Relaxed structures from a DFT study of gaseous Y(OH)2; name: dihydroxoyttrium

They can include metastable forms and fragments. An ion may have rearranged or come apart. Learned potentials proposed many of the starting structures.

The neutral form of Y(OH)2 (2 H, 2 O and 1 Y atoms, doublet), relaxed in ωB97X-D3(BJ):
5
pbc="F F F"
Y 0.914 0.419 0.258
O 0.482 0.143 -1.679
H 0.081 -0.069 -2.517
O -0.37 -0.092 1.709
H -1.107 -0.402 2.228

The cation of Y(OH)2 (2 H, 2 O and 1 Y atoms, charge +1, singlet), relaxed in ωB97X-D3(BJ):
5
pbc="F F F"
Y 1.008 0.343 0.116
O 0.211 0.158 -1.649
H -0.367 -0.009 -2.395
O -0.079 -0.11 1.663
H -0.773 -0.383 2.265

The anion of Y(OH)2 (2 H, 2 O and 1 Y atoms, charge -1, singlet), relaxed in ωB97X-D3(BJ):
5
pbc="F F F"
Y 0.149 -0.224 1.038
O -0.999 1.363 0.468
H -1.508 2.063 0.072
O 1.02 -1.389 -0.394
H 1.339 -1.813 -1.184
